Relaxed structures from a DFT study of Zr in place of Hf at the 180° domain wall on (100) in polar orthorhombic (Pca21) HfO2

They can include metastable forms and reference structures, such as a clean host or a free molecule. Learned potentials proposed many of the starting structures, and made any amorphous part.

The defect with the wall at one place (Hf63O128Zr), relaxed in r2SCAN+rVV10:
192
Lattice="5.0433 5.0175 0 -5.0433 5.0175 0 -0.0796 -0.0986 41.7542" pbc="T T T"
Hf 0.082 4.919 0.168
Hf 0.082 9.936 0.168
O -2.809 5.768 0.614
O 2.235 5.767 0.614
O -1.257 3.394 1.26
O -1.256 8.411 1.26
O 1.263 3.584 1.365
O 1.263 8.602 1.365
O -0.488 0.776 1.948
O -0.488 5.794 1.948
Hf -2.42 4.875 2.436
Hf 2.623 4.876 2.436
Hf 0.054 2.554 2.776
Hf 0.053 7.571 2.776
O -3.097 6.612 3.246
O 1.947 6.612 3.245
O -1.184 3.929 3.854
O 3.86 3.929 3.854
O -3.711 3.914 3.981
O 1.332 3.914 3.981
O -0.604 1.573 4.532
O -0.604 6.591 4.532
Hf -2.451 2.548 5.038
Hf -2.451 7.566 5.039
Hf 0.074 4.875 5.387
Hf 0.074 9.893 5.387
O -3.125 5.851 5.886
O 1.918 5.851 5.886
O -1.19 3.503 6.447
O -1.19 8.52 6.447
O 1.331 3.505 6.595
O 1.331 8.523 6.594
O -0.604 0.834 7.151
O -0.603 5.851 7.151
Hf -2.449 4.876 7.654
Hf 2.594 4.876 7.654
Hf 0.074 2.548 7.999
Hf 0.074 7.565 7.999
O -3.122 6.593 8.503
O 1.922 6.593 8.502
O -1.189 3.917 9.057
O 3.854 3.917 9.057
O -3.712 3.922 9.198
O 1.331 3.922 9.198
O -0.591 1.58 9.783
O -0.59 6.598 9.783
Hf -2.448 2.55 10.267
Hf -2.448 7.567 10.267
Hf 0.08 4.873 10.61
Hf 0.08 9.891 10.61
O -3.093 5.824 11.094
O 1.95 5.824 11.094
O -1.197 3.527 11.673
O -1.197 8.544 11.673
O 1.323 3.481 11.782
O 1.323 8.498 11.782
O -0.5 0.788 12.449
O -0.5 5.806 12.448
Hf -2.455 4.887 12.871
Hf 2.588 4.887 12.871
Hf 0.102 2.566 13.202
Hf 0.102 7.584 13.202
O -2.822 6.73 13.595
O 2.22 6.73 13.595
O -1.294 3.79 14.339
O 3.75 3.79 14.339
O -3.815 4.127 14.338
O 1.228 4.127 14.338
O 0.237 1.713 15.082
O 0.236 6.73 15.082
Hf 2.353 2.566 15.474
Hf 2.353 7.583 15.474
Hf -0.132 4.887 15.805
Hf 4.911 4.887 15.805
O -2.087 5.806 16.228
O 2.957 5.806 16.228
O 1.132 3.481 16.894
O 1.132 8.499 16.893
O -1.391 3.527 17.004
O -1.391 8.544 17.004
O 0.506 0.807 17.582
O 0.507 5.824 17.581
Hf -2.668 4.873 18.066
Hf 2.376 4.873 18.066
Hf -0.139 2.549 18.409
Hf -0.139 7.567 18.409
O -1.995 6.596 18.895
O 3.048 6.596 18.895
O -3.919 3.921 19.476
O 1.124 3.921 19.477
O -1.399 3.914 19.622
O 3.644 3.915 19.622
O 0.538 1.574 20.171
O 0.537 6.591 20.17
Hf 2.382 2.546 20.677
Hf 2.381 7.563 20.677
Hf -0.136 4.876 21.021
Hf 4.907 4.877 21.022
O -1.977 5.854 21.527
O 3.065 5.854 21.529
O 1.124 3.504 22.081
O 1.123 8.522 22.077
O -1.398 3.507 22.237
O -1.398 8.524 22.236
O 0.546 0.836 22.783
O 0.548 5.853 22.779
Hf -2.658 4.876 23.291
Hf 2.385 4.876 23.294
Hf -0.136 2.549 23.635
Hf -0.139 7.559 23.634
O -1.974 6.579 24.15
O 3.076 6.578 24.154
O -3.914 3.906 24.684
O 1.123 3.921 24.693
O 3.641 3.906 24.848
O -1.398 3.913 24.854
O 0.553 1.578 25.395
O 0.544 6.585 25.397
Hf -2.661 2.546 25.91
Hf 2.387 2.547 25.913
Zr 4.91 4.882 26.249
Hf -0.139 4.877 26.253
O -1.98 5.853 26.766
O 3.055 5.858 26.774
O 1.121 3.507 27.309
O 1.125 8.518 27.316
O -1.399 3.506 27.471
O -1.405 8.52 27.477
O 0.553 0.843 28.021
O 0.539 5.852 28.016
Hf -2.659 4.876 28.531
Hf 2.379 4.877 28.53
Hf -0.14 2.547 28.872
Hf -0.14 7.562 28.873
O -1.974 6.582 29.389
O 3.069 6.583 29.387
O -3.922 3.916 29.928
O 1.12 3.914 29.927
O -1.401 3.915 30.09
O 3.642 3.914 30.09
O 0.545 1.567 30.633
O 0.547 6.583 30.631
Hf -2.661 2.545 31.146
Hf 2.381 2.544 31.146
Hf -0.14 4.877 31.488
Hf 4.903 4.877 31.487
O -1.976 5.855 32.002
O 3.067 5.855 32.002
O 1.12 3.508 32.544
O 1.12 8.525 32.543
O -1.401 3.505 32.703
O -1.401 8.523 32.704
O 0.544 0.838 33.249
O 0.544 5.856 33.249
Hf -2.661 4.876 33.761
Hf 2.382 4.876 33.76
Hf -0.142 2.545 34.103
Hf -0.142 7.563 34.103
O -1.98 6.586 34.616
O 3.063 6.586 34.616
O -3.924 3.914 35.159
O 1.12 3.914 35.159
O -1.401 3.92 35.314
O 3.642 3.92 35.314
O 0.538 1.568 35.871
O 0.538 6.586 35.871
Hf -2.664 2.547 36.373
Hf 2.379 2.548 36.373
Hf -0.14 4.875 36.72
Hf 4.903 4.875 36.72
O -1.985 5.85 37.23
O 3.058 5.85 37.23
O 1.119 3.51 37.777
O 1.119 8.528 37.777
O -1.408 3.493 37.906
O -1.408 8.511 37.906
O 0.507 0.812 38.514
O 0.507 5.829 38.514
Hf -2.645 4.869 38.983
Hf 2.398 4.869 38.983
Hf -0.172 2.547 39.324
Hf -0.172 7.565 39.324
O -2.102 6.646 39.813
O 2.941 6.646 39.812
O -3.855 3.838 40.394
O 1.189 3.838 40.394
O -1.335 4.029 40.501
O 3.708 4.029 40.501
O 0.218 1.655 41.146
O 0.218 6.673 41.146
Hf -2.674 2.504 41.591
Hf 2.369 2.504 41.591

The defect with the wall at one place (Hf63O128Zr), relaxed in r2SCAN+rVV10:
192
Lattice="5.0433 5.0175 0 -5.0433 5.0175 0 -0.0796 -0.0986 41.7542" pbc="T T T"
Hf -4.946 4.926 0.162
Hf 0.098 4.926 0.162
O -2.794 5.775 0.607
O 2.249 5.775 0.607
O -1.241 3.401 1.253
O -1.241 8.419 1.253
O 1.278 3.592 1.36
O 1.278 8.609 1.36
O -0.474 0.784 1.941
O -0.474 5.801 1.941
Hf -2.405 4.883 2.43
Hf 2.638 4.883 2.43
Hf 0.068 2.561 2.77
Hf 0.068 7.578 2.77
O -3.084 6.618 3.24
O 1.959 6.618 3.24
O -1.169 3.937 3.847
O 3.874 3.937 3.847
O -3.696 3.92 3.976
O 1.347 3.92 3.976
O -0.593 1.58 4.524
O -0.593 6.597 4.524
Hf -2.437 2.555 5.033
Hf -2.437 7.573 5.033
Hf 0.087 4.883 5.38
Hf 0.086 9.9 5.38
O -3.116 5.862 5.882
O 1.927 5.862 5.882
O -1.177 3.51 6.439
O -1.177 8.528 6.439
O 1.346 3.516 6.595
O 1.346 8.534 6.594
O -0.598 0.844 7.137
O -0.598 5.862 7.137
Hf -2.436 4.885 7.649
Hf 2.607 4.885 7.649
Hf 0.083 2.553 7.992
Hf 0.083 7.571 7.992
O -3.123 6.591 8.505
O 1.921 6.592 8.504
O -1.177 3.924 9.049
O 3.866 3.924 9.048
O -3.699 3.923 9.21
O 1.345 3.922 9.21
O -0.603 6.592 9.75
O -0.603 1.575 9.751
Hf -2.439 2.553 10.265
Hf -2.438 7.57 10.265
Hf 0.083 4.885 10.606
Hf 0.083 9.903 10.607
O -3.125 5.865 11.123
O 1.917 5.865 11.121
O -1.177 3.515 11.663
O -1.176 8.533 11.66
O 1.345 3.515 11.825
O 1.345 8.532 11.824
O -0.603 0.847 12.368
O -0.604 5.863 12.365
Hf -2.439 4.884 12.881
Hf 2.604 4.885 12.879
Hf 0.082 2.557 13.222
Hf 0.085 7.567 13.221
O -3.132 6.585 13.744
O 1.919 6.587 13.74
O -1.177 3.927 14.279
O 3.861 3.913 14.27
O -3.695 3.914 14.436
O 1.344 3.922 14.441
O -0.607 1.586 14.984
O -0.599 6.592 14.984
Hf -2.441 2.556 15.501
Hf -2.436 7.571 15.497
Zr -4.963 4.891 15.836
Hf 0.086 4.885 15.841
O -3.107 5.864 16.361
O 1.926 5.86 16.355
O -1.174 3.515 16.897
O -1.178 8.526 16.904
O 1.346 3.513 17.057
O 1.352 8.527 17.064
O -0.604 0.85 17.612
O -0.591 5.86 17.606
Hf -2.433 4.885 18.117
Hf 2.605 4.884 18.118
Hf 0.087 2.555 18.46
Hf 0.087 7.571 18.46
O -3.118 6.594 18.972
O 1.924 6.592 18.974
O -1.173 3.923 19.516
O 3.869 3.924 19.516
O -3.696 3.926 19.672
O 1.347 3.926 19.672
O -0.592 1.578 20.228
O -0.594 6.594 20.225
Hf -2.435 2.553 20.731
Hf -2.436 7.571 20.731
Hf -4.953 4.884 21.074
Hf 0.09 4.884 21.075
O -3.108 5.856 21.582
O 1.934 5.856 21.583
O -1.173 3.516 22.131
O -1.173 8.533 22.131
O 1.347 3.508 22.276
O 1.347 8.526 22.276
O -0.576 0.833 22.859
O -0.577 5.851 22.858
Hf -2.433 4.881 23.344
Hf 2.61 4.881 23.344
Hf 0.095 2.557 23.687
Hf 0.096 7.575 23.686
O -3.079 6.623 24.172
O 1.965 6.623 24.172
O -1.181 3.903 24.749
O 3.862 3.903 24.749
O -3.705 3.949 24.86
O 1.338 3.949 24.86
O -0.485 1.624 25.525
O -0.485 6.642 25.525
Hf -2.441 2.543 25.948
Hf -2.441 7.56 25.948
Hf -4.926 4.864 26.279
Hf 0.117 4.864 26.279
O -2.808 5.717 26.672
O 2.235 5.717 26.672
O 1.243 3.303 27.416
O -1.279 3.64 27.416
O 1.243 8.32 27.416
O -1.279 8.657 27.416
O 0.25 0.7 28.159
O 0.25 5.717 28.159
Hf -2.675 4.864 28.552
Hf 2.368 4.864 28.552
Hf -0.118 2.543 28.883
Hf -0.117 7.56 28.883
O -2.073 6.642 29.306
O 2.97 6.642 29.306
O -3.896 3.949 29.972
O 1.147 3.949 29.972
O -1.377 3.903 30.081
O 3.667 3.903 30.081
O 0.52 1.605 30.66
O 0.52 6.623 30.66
Hf -2.654 2.556 31.144
Hf 2.39 2.556 31.144
Hf -0.125 4.88 31.487
Hf 4.918 4.88 31.487
O -1.983 5.849 31.972
O 3.06 5.849 31.972
O 1.138 3.508 32.556
O 1.138 8.525 32.556
O -1.385 3.513 32.697
O -1.385 8.531 32.697
O 0.548 0.837 33.252
O 0.548 5.854 33.252
Hf -2.648 4.882 33.755
Hf 2.396 4.882 33.755
Hf -0.125 2.554 34.1
Hf -0.125 7.571 34.1
O -1.971 6.596 34.603
O 3.072 6.596 34.603
O -3.906 3.925 35.16
O 1.138 3.925 35.16
O -1.385 3.927 35.307
O 3.659 3.927 35.307
O 0.551 1.579 35.869
O 0.551 6.596 35.869
Hf -2.648 2.555 36.367
Hf 2.395 2.555 36.367
Hf -0.124 4.882 36.715
Hf 4.92 4.882 36.715
O -1.97 5.857 37.222
O 3.073 5.857 37.222
O 1.136 3.516 37.773
O 1.136 8.534 37.773
O -1.392 3.5 37.9
O -1.392 8.518 37.9
O 0.522 0.818 38.509
O 0.522 5.835 38.509
Hf -2.629 4.876 38.977
Hf 2.414 4.876 38.977
Hf -0.155 2.555 39.318
Hf -0.156 7.572 39.318
O -2.087 6.654 39.806
O 2.956 6.654 39.806
O -3.839 3.846 40.389
O 1.205 3.846 40.389
O -1.319 4.036 40.494
O 3.724 4.036 40.494
O 0.233 1.663 41.14
O 0.233 6.68 41.14
Hf -2.658 2.511 41.585
Hf 2.385 2.511 41.585

The defect with the wall at one place (Hf63O128Zr), relaxed in r2SCAN+rVV10:
192
Lattice="5.0433 5.0175 0 -5.0433 5.0175 0 -0.0796 -0.0986 41.7542" pbc="T T T"
Hf 0.082 4.919 0.165
Hf 0.082 9.937 0.165
O -2.809 5.768 0.611
O 2.234 5.768 0.611
O -1.257 3.394 1.257
O -1.257 8.412 1.257
O 1.263 3.585 1.362
O 1.263 8.602 1.362
O -0.489 0.776 1.945
O -0.489 5.794 1.945
Hf -2.42 4.876 2.433
Hf 2.623 4.876 2.433
Hf 0.053 2.554 2.773
Hf 0.053 7.571 2.773
O -3.098 6.612 3.242
O 1.946 6.612 3.242
O -1.184 3.93 3.851
O 3.859 3.93 3.851
O -3.712 3.914 3.977
O 1.332 3.914 3.977
O -0.605 1.573 4.529
O -0.605 6.591 4.529
Hf -2.452 2.548 5.035
Hf -2.452 7.566 5.035
Hf 0.073 4.875 5.384
Hf 0.073 9.893 5.384
O -3.126 5.851 5.883
O 1.917 5.851 5.883
O -1.191 3.503 6.444
O -1.19 8.52 6.444
O 1.331 3.506 6.591
O 1.331 8.523 6.591
O -0.604 0.834 7.148
O -0.604 5.851 7.148
Hf -2.45 4.877 7.65
Hf 2.594 4.877 7.65
Hf 0.073 2.548 7.996
Hf 0.073 7.565 7.996
O -3.122 6.593 8.499
O 1.921 6.593 8.499
O -1.189 3.917 9.054
O 3.854 3.917 9.054
O -3.712 3.922 9.195
O 1.331 3.922 9.195
O -0.591 1.581 9.779
O -0.591 6.598 9.779
Hf -2.449 2.55 10.264
Hf -2.449 7.567 10.264
Hf 0.08 4.874 10.607
Hf 0.08 9.891 10.607
O -3.093 5.825 11.091
O 1.95 5.825 11.091
O -1.197 3.527 11.67
O -1.197 8.545 11.67
O 1.323 3.481 11.78
O 1.323 8.499 11.779
O -0.5 0.789 12.445
O -0.5 5.806 12.445
Hf -2.455 4.887 12.868
Hf 2.588 4.888 12.868
Hf 0.102 2.566 13.2
Hf 0.102 7.585 13.199
O -2.822 6.731 13.592
O 2.22 6.731 13.592
O -1.294 3.79 14.336
O 3.75 3.792 14.337
O -3.816 4.128 14.335
O 1.228 4.127 14.336
O 0.238 1.713 15.08
O 0.236 6.73 15.079
Hf 2.354 2.566 15.472
Hf 2.352 7.584 15.472
Hf -0.132 4.887 15.802
Hf 4.912 4.888 15.804
O -2.086 5.806 16.226
O 2.957 5.808 16.228
O 1.133 3.481 16.892
O 1.131 8.499 16.89
O -1.391 3.526 17.003
O -1.392 8.544 17.002
O 0.506 0.808 17.584
O 0.507 5.824 17.58
Hf -2.667 4.873 18.064
Hf 2.376 4.873 18.065
Hf -0.138 2.554 18.408
Hf -0.141 7.564 18.407
O -1.997 6.593 18.896
O 3.054 6.591 18.901
O -3.914 3.913 19.469
O 1.124 3.927 19.478
O -1.398 3.914 19.622
O 3.64 3.907 19.617
O 0.54 1.587 20.174
O 0.532 6.594 20.174
Hf 2.384 2.55 20.683
Hf 2.379 7.565 20.679
Hf -0.139 4.877 21.026
Zr 4.91 4.883 21.021
O -1.986 5.851 21.53
O 3.046 5.855 21.536
O 1.121 3.505 22.084
O 1.126 8.516 22.091
O -1.4 3.507 22.24
O -1.405 8.521 22.246
O 0.549 0.84 22.794
O 0.536 5.851 22.788
Hf -2.658 4.876 23.301
Hf 2.379 4.877 23.3
Hf -0.139 2.548 23.643
Hf -0.139 7.563 23.642
O -1.975 6.583 24.157
O 3.067 6.584 24.155
O -3.921 3.917 24.699
O 1.121 3.916 24.699
O -1.4 3.915 24.859
O 3.643 3.915 24.859
O 0.545 1.569 25.403
O 0.548 6.585 25.401
Hf -2.66 2.545 25.915
Hf 2.383 2.545 25.915
Hf -0.138 4.878 26.257
Hf 4.905 4.878 26.256
O -1.973 5.857 26.772
O 3.069 5.857 26.772
O 1.122 3.508 27.313
O 1.122 8.525 27.312
O -1.4 3.508 27.474
O -1.4 8.525 27.474
O 0.548 0.839 28.015
O 0.548 5.857 28.015
Hf -2.66 4.877 28.53
Hf 2.384 4.877 28.53
Hf -0.138 2.545 28.871
Hf -0.138 7.563 28.871
O -1.974 6.584 29.387
O 3.07 6.584 29.387
O -3.922 3.915 29.927
O 1.122 3.915 29.927
O -1.4 3.915 30.089
O 3.643 3.916 30.089
O 0.548 1.566 30.63
O 0.548 6.583 30.63
Hf -2.66 2.545 31.145
Hf 2.383 2.545 31.145
Hf -0.138 4.877 31.486
Hf 4.905 4.877 31.486
O -1.975 5.856 32.001
O 3.068 5.855 32.001
O 1.121 3.508 32.542
O 1.121 8.525 32.542
O -1.4 3.506 32.702
O -1.4 8.523 32.702
O 0.545 0.838 33.247
O 0.545 5.856 33.247
Hf -2.66 4.877 33.759
Hf 2.383 4.877 33.758
Hf -0.141 2.545 34.101
Hf -0.141 7.563 34.101
O -1.979 6.586 34.614
O 3.064 6.586 34.614
O -3.923 3.914 35.157
O 1.121 3.914 35.157
O -1.4 3.92 35.312
O 3.643 3.92 35.312
O 0.539 1.568 35.869
O 0.539 6.586 35.869
Hf -2.663 2.547 36.37
Hf 2.38 2.547 36.37
Hf -0.139 4.875 36.718
Hf 4.904 4.875 36.718
O -1.984 5.85 37.227
O 3.059 5.85 37.227
O 1.12 3.51 37.775
O 1.12 8.528 37.775
O -1.408 3.493 37.904
O -1.408 8.511 37.904
O 0.507 0.812 38.511
O 0.507 5.829 38.511
Hf -2.645 4.869 38.981
Hf 2.398 4.869 38.981
Hf -0.171 2.547 39.321
Hf -0.171 7.565 39.321
O -2.102 6.646 39.81
O 2.941 6.646 39.81
O -3.855 3.839 40.391
O 1.189 3.839 40.391
O -1.335 4.029 40.498
O 3.708 4.029 40.498
O 0.218 1.655 41.143
O 0.218 6.673 41.143
Hf -2.674 2.504 41.588
Hf 2.369 2.504 41.588

The defect with the wall at one place (Hf63O128Zr), relaxed in r2SCAN+rVV10:
192
Lattice="5.0433 5.0175 0 -5.0433 5.0175 0 -0.0796 -0.0986 41.7542" pbc="T T T"
Hf 0.083 4.919 0.166
Hf 0.083 9.936 0.165
O -2.808 5.768 0.611
O 2.235 5.768 0.611
O -1.256 3.394 1.257
O -1.256 8.411 1.257
O 1.264 3.584 1.363
O 1.263 8.602 1.363
O -0.488 0.776 1.945
O -0.488 5.794 1.945
Hf -2.42 4.875 2.433
Hf 2.624 4.876 2.433
Hf 0.054 2.553 2.773
Hf 0.054 7.571 2.773
O -3.098 6.611 3.243
O 1.946 6.611 3.243
O -1.183 3.929 3.851
O 3.86 3.93 3.851
O -3.711 3.913 3.979
O 1.333 3.913 3.979
O -0.606 1.573 4.528
O -0.606 6.59 4.528
Hf -2.451 2.548 5.036
Hf -2.451 7.566 5.036
Hf 0.073 4.875 5.384
Hf 0.073 9.893 5.384
O -3.128 5.853 5.885
O 1.915 5.853 5.885
O -1.19 3.503 6.444
O -1.19 8.52 6.444
O 1.332 3.507 6.596
O 1.332 8.525 6.596
O -0.609 0.836 7.143
O -0.609 5.853 7.143
Hf -2.449 4.877 7.652
Hf 2.594 4.877 7.652
Hf 0.071 2.547 7.996
Hf 0.071 7.564 7.996
O -3.131 6.588 8.505
O 1.913 6.588 8.505
O -1.19 3.917 9.054
O 3.853 3.917 9.054
O -3.712 3.919 9.207
O 1.331 3.919 9.207
O -0.607 1.571 9.761
O -0.607 6.588 9.762
Hf -2.451 2.547 10.266
Hf -2.451 7.564 10.266
Hf 0.074 4.876 10.611
Hf 0.074 9.894 10.61
O -3.123 5.848 11.117
O 1.92 5.848 11.117
O -1.189 3.508 11.668
O -1.189 8.525 11.667
O 1.332 3.501 11.811
O 1.332 8.519 11.811
O -0.591 0.826 12.394
O -0.591 5.844 12.394
Hf -2.448 4.874 12.879
Hf 2.595 4.873 12.879
Hf 0.081 2.549 13.222
Hf 0.08 7.568 13.222
O -3.093 6.617 13.707
O 1.95 6.616 13.707
O -1.196 3.896 14.285
O 3.847 3.896 14.285
O -3.72 3.943 14.394
O 1.324 3.942 14.395
O -0.5 1.617 15.061
O -0.5 6.634 15.06
Hf -2.456 2.535 15.483
Hf -2.455 7.553 15.483
Hf -4.94 4.857 15.816
Hf 0.103 4.857 15.814
O -2.823 5.71 16.207
O 2.219 5.71 16.208
O 1.227 8.312 16.949
O 1.228 3.296 16.951
O -1.293 3.632 16.951
O -1.293 8.65 16.951
O 0.238 0.693 17.698
O 0.235 5.709 17.694
Hf -2.687 4.856 18.086
Hf 2.353 4.856 18.087
Hf -0.131 2.539 18.418
Hf -0.134 7.551 18.418
O -2.089 6.631 18.844
O 2.96 6.63 18.847
O -3.906 3.933 19.5
O 1.132 3.946 19.509
O -1.39 3.896 19.619
O 3.648 3.889 19.613
O 0.507 1.612 20.199
O 0.501 6.618 20.198
Hf 2.376 2.552 20.685
Hf 2.373 7.568 20.682
Hf -0.141 4.874 21.027
Zr 4.907 4.879 21.023
O -2.004 5.841 21.511
O 3.03 5.844 21.517
O 1.121 3.501 22.095
O 1.126 8.512 22.102
O -1.4 3.507 22.239
O -1.406 8.521 22.245
O 0.539 0.835 22.799
O 0.526 5.845 22.793
Hf -2.662 4.875 23.3
Hf 2.376 4.876 23.299
Hf -0.14 2.549 23.644
Hf -0.14 7.564 23.644
O 3.061 6.587 24.148
O -1.981 6.585 24.151
O -3.921 3.92 24.703
O 1.121 3.919 24.703
O -1.401 3.916 24.858
O 3.642 3.916 24.858
O 0.542 1.571 25.404
O 0.544 6.587 25.402
Hf -2.661 2.546 25.915
Hf 2.382 2.546 25.915
Hf -0.139 4.878 26.258
Hf 4.904 4.878 26.257
O -1.976 5.856 26.77
O 3.067 5.856 26.77
O 1.121 3.507 27.314
O 1.121 8.524 27.313
O -1.4 3.508 27.474
O -1.4 8.525 27.474
O 0.547 0.838 28.016
O 0.546 5.856 28.016
Hf -2.661 4.877 28.53
Hf 2.383 4.877 28.53
Hf -0.139 2.545 28.871
Hf -0.139 7.563 28.871
O -1.975 6.584 29.386
O 3.069 6.584 29.386
O -3.922 3.915 29.927
O 1.121 3.915 29.927
O -1.4 3.916 30.089
O 3.643 3.916 30.089
O 0.547 1.566 30.63
O 0.547 6.584 30.63
Hf -2.66 2.545 31.145
Hf 2.383 2.545 31.145
Hf -0.139 4.877 31.486
Hf 4.905 4.877 31.486
O -1.975 5.855 32.001
O 3.068 5.855 32.001
O 1.121 3.507 32.542
O 1.121 8.525 32.542
O -1.4 3.506 32.702
O -1.4 8.523 32.702
O 0.545 0.838 33.247
O 0.545 5.856 33.247
Hf -2.66 4.877 33.759
Hf 2.384 4.877 33.759
Hf -0.141 2.545 34.102
Hf -0.141 7.563 34.101
O -1.979 6.586 34.614
O 3.065 6.586 34.614
O -3.922 3.914 35.157
O 1.121 3.914 35.157
O -1.4 3.92 35.312
O 3.643 3.92 35.312
O 0.54 1.568 35.869
O 0.539 6.586 35.869
Hf -2.663 2.547 36.371
Hf 2.38 2.547 36.371
Hf -0.139 4.875 36.718
Hf 4.904 4.875 36.718
O -1.983 5.85 37.227
O 3.06 5.85 37.227
O 1.12 3.51 37.775
O 1.12 8.528 37.775
O -1.407 3.493 37.904
O -1.407 8.511 37.904
O 0.508 0.811 38.512
O 0.508 5.829 38.512
Hf -2.644 4.869 38.981
Hf 2.399 4.869 38.981
Hf -0.171 2.547 39.321
Hf -0.171 7.565 39.321
O -2.102 6.646 39.81
O 2.942 6.646 39.81
O -3.854 3.838 40.392
O 1.189 3.838 40.392
O -1.334 4.029 40.498
O 3.709 4.029 40.498
O 0.219 1.655 41.144
O 0.218 6.673 41.144
Hf -2.673 2.504 41.589
Hf 2.37 2.504 41.589

The defect with the wall at one place (Hf63O128Zr), relaxed in r2SCAN+rVV10:
192
Lattice="5.0433 5.0175 0 -5.0433 5.0175 0 -0.0796 -0.0986 41.7542" pbc="T T T"
Hf 0.083 4.919 0.165
Hf 0.083 9.937 0.165
O -2.81 5.768 0.611
O 2.234 5.768 0.611
O -1.256 3.394 1.257
O -1.256 8.412 1.257
O 1.264 3.585 1.363
O 1.263 8.602 1.363
O -0.489 0.777 1.944
O -0.489 5.794 1.944
Hf -2.42 4.875 2.433
Hf 2.624 4.876 2.433
Hf 0.054 2.553 2.773
Hf 0.054 7.571 2.773
O -3.098 6.611 3.243
O 1.945 6.611 3.243
O -1.183 3.929 3.851
O 3.86 3.929 3.851
O -3.711 3.913 3.979
O 1.333 3.913 3.98
O -0.606 1.573 4.527
O -0.607 6.59 4.527
Hf -2.451 2.548 5.036
Hf -2.451 7.565 5.036
Hf 0.073 4.875 5.384
Hf 0.073 9.893 5.384
O -3.129 5.854 5.885
O 1.914 5.854 5.885
O -1.19 3.503 6.443
O -1.19 8.52 6.443
O 1.332 3.508 6.597
O 1.332 8.526 6.597
O -0.611 0.836 7.141
O -0.611 5.854 7.141
Hf -2.45 4.877 7.653
Hf 2.594 4.877 7.653
Hf 0.07 2.546 7.996
Hf 0.07 7.564 7.996
O -3.134 6.586 8.507
O 1.909 6.586 8.507
O -1.19 3.917 9.053
O 3.853 3.917 9.053
O -3.712 3.917 9.21
O 1.331 3.916 9.21
O -0.613 1.568 9.756
O -0.613 6.586 9.756
Hf -2.451 2.546 10.267
Hf -2.451 7.563 10.267
Hf 0.071 4.877 10.61
Hf 0.071 9.895 10.61
O -3.133 5.854 11.122
O 1.91 5.854 11.122
O -1.19 3.507 11.667
O -1.19 8.525 11.666
O 1.331 3.505 11.822
O 1.331 8.522 11.822
O -0.608 0.836 12.376
O -0.608 5.854 12.376
Hf -2.451 4.877 12.881
Hf 2.592 4.876 12.881
Hf 0.074 2.547 13.225
Hf 0.074 7.564 13.225
O -3.124 6.593 13.732
O 1.919 6.592 13.732
O -1.189 3.915 14.282
O 3.855 3.915 14.281
O -3.712 3.922 14.426
O 1.331 3.922 14.426
O -0.592 1.579 15.009
O -0.592 6.596 15.008
Hf -2.449 2.549 15.494
Hf -2.448 7.567 15.494
Hf -4.962 4.873 15.837
Hf 0.08 4.873 15.837
O -3.094 5.825 16.321
O 1.948 5.825 16.323
O -1.195 3.526 16.899
O -1.196 8.544 16.898
O 1.323 3.481 17.011
O 1.324 8.498 17.009
O -0.499 0.787 17.68
O -0.504 5.807 17.675
Hf -2.456 4.888 18.098
Hf 2.588 4.886 18.099
Hf 0.101 2.568 18.429
Hf 0.104 7.582 18.43
O -2.841 6.724 18.827
O 2.222 6.727 18.826
O -1.294 3.794 19.567
O 3.743 3.777 19.558
O -3.813 4.119 19.561
O 1.227 4.128 19.568
O 0.225 1.727 20.32
O 0.234 6.731 20.313
Hf 2.353 2.569 20.706
Hf 2.355 7.585 20.706
Hf -0.133 4.888 21.037
Zr 4.917 4.892 21.035
O -2.097 5.804 21.459
O 2.936 5.806 21.465
O 1.131 3.481 22.127
O 1.138 8.49 22.136
O -1.39 3.527 22.237
O -1.397 8.54 22.242
O 0.509 0.809 22.826
O 0.494 5.821 22.82
Hf -2.666 4.872 23.304
Hf 2.371 4.874 23.302
Hf -0.141 2.552 23.646
Hf -0.141 7.567 23.646
O -1.998 6.596 24.133
O 3.045 6.598 24.13
O -3.92 3.924 24.715
O 1.122 3.923 24.714
O -1.4 3.915 24.858
O 3.642 3.916 24.858
O 0.533 1.578 25.41
O 0.536 6.593 25.408
Hf -2.664 2.547 25.915
Hf 2.379 2.547 25.915
Hf -0.138 4.878 26.259
Hf 4.905 4.878 26.258
O -1.981 5.854 26.765
O 3.062 5.854 26.764
O 1.123 3.506 27.318
O 1.123 8.522 27.318
O -1.4 3.508 27.473
O -1.4 8.526 27.474
O 0.544 0.836 28.018
O 0.544 5.854 28.018
Hf -2.661 4.877 28.53
Hf 2.383 4.878 28.53
Hf -0.138 2.546 28.872
Hf -0.138 7.564 28.872
O -1.976 6.585 29.385
O 3.068 6.585 29.385
O -3.921 3.917 29.929
O 1.122 3.917 29.929
O -1.4 3.916 30.088
O 3.644 3.916 30.088
O 0.547 1.568 30.631
O 0.547 6.585 30.631
Hf -2.66 2.546 31.145
Hf 2.383 2.546 31.145
Hf -0.138 4.878 31.486
Hf 4.905 4.878 31.486
O -1.975 5.856 32.001
O 3.068 5.856 32.001
O 1.122 3.508 32.543
O 1.122 8.525 32.543
O -1.399 3.506 32.702
O -1.399 8.524 32.702
O 0.545 0.839 33.248
O 0.545 5.856 33.248
Hf -2.659 4.877 33.759
Hf 2.384 4.877 33.759
Hf -0.14 2.546 34.102
Hf -0.14 7.564 34.102
O -1.978 6.587 34.614
O 3.065 6.587 34.614
O -3.922 3.915 35.157
O 1.121 3.915 35.157
O -1.4 3.921 35.312
O 3.644 3.921 35.312
O 0.54 1.569 35.869
O 0.54 6.587 35.869
Hf -2.662 2.548 36.371
Hf 2.381 2.548 36.371
Hf -0.138 4.876 36.718
Hf 4.905 4.876 36.718
O -1.983 5.851 37.228
O 3.06 5.851 37.227
O 1.121 3.511 37.775
O 1.121 8.528 37.775
O -1.407 3.494 37.904
O -1.407 8.511 37.904
O 0.508 0.812 38.511
O 0.508 5.83 38.511
Hf -2.644 4.87 38.981
Hf 2.4 4.87 38.981
Hf -0.17 2.548 39.321
Hf -0.17 7.565 39.321
O -2.101 6.646 39.81
O 2.942 6.647 39.81
O -3.853 3.839 40.392
O 1.19 3.839 40.391
O -1.334 4.029 40.498
O 3.709 4.029 40.498
O 0.219 1.656 41.144
O 0.22 6.673 41.144
Hf -2.673 2.504 41.589
Hf 2.37 2.504 41.589
